Relaxed structures: Fm-3m SrCl2(111) on Fm-3m PbS(111)

3 cells of SrCl2(111) on 4 of PbS(111), with [11-2] along [01-1]; the film is strained by −1.4% and −1.4% in the plane and +2.0% along its normal. The learned potential PET-MAD placed the film on the substrate, for up to three pairs of terminations. DFT then relaxed up to 6 Å on each side of the interface, with the rest of the substrate held and the rest of the film rigid, and the same atoms of each slab alone.

The strained slab of Fm-3m SrCl2(111) alone (30 Cl and 15 Sr atoms), relaxed in r2SCAN+rVV10:
45
Lattice="4.2033 7.2804 0 -8.4066 0 0 0 0 32" pbc="T T F"
Cl -0.025 0.954 6.685
Cl -4.228 3.38 6.685
Cl -0.025 5.807 6.685
Sr -2.828 0.954 7.829
Sr 1.375 3.381 7.829
Sr -2.828 5.808 7.829
Cl -5.631 0.954 8.867
Cl -1.427 3.381 8.867
Cl 2.776 5.808 8.867
Cl -2.829 0.954 10.863
Cl 1.375 3.381 10.863
Cl -2.828 5.808 10.863
Sr -5.63 0.954 11.9
Sr -1.427 3.381 11.9
Sr 2.776 5.808 11.9
Cl -0.026 0.954 12.944
Cl -4.23 3.381 12.944
Cl -0.026 5.807 12.944
Cl -5.631 0.954 14.955
Cl -1.427 3.381 14.955
Cl 2.776 5.807 14.955
Sr -0.026 0.954 15.999
Sr -4.229 3.381 15.999
Sr -0.026 5.808 15.999
Cl -2.829 0.954 17.043
Cl 1.375 3.381 17.043
Cl -2.828 5.807 17.043
Cl -0.026 0.954 19.054
Cl -4.229 3.381 19.054
Cl -0.026 5.807 19.054
Sr -2.828 0.954 20.098
Sr 1.375 3.381 20.098
Sr -2.828 5.808 20.098
Cl -5.633 0.953 21.136
Cl -1.429 3.38 21.136
Cl 2.774 5.807 21.136
Cl -2.822 0.957 23.131
Cl 1.381 3.384 23.131
Cl -2.822 5.81 23.131
Sr -5.626 0.955 24.17
Sr -1.422 3.382 24.17
Sr 2.781 5.809 24.17
Cl -0.018 0.96 25.315
Cl -4.221 3.386 25.315
Cl -0.018 5.813 25.315
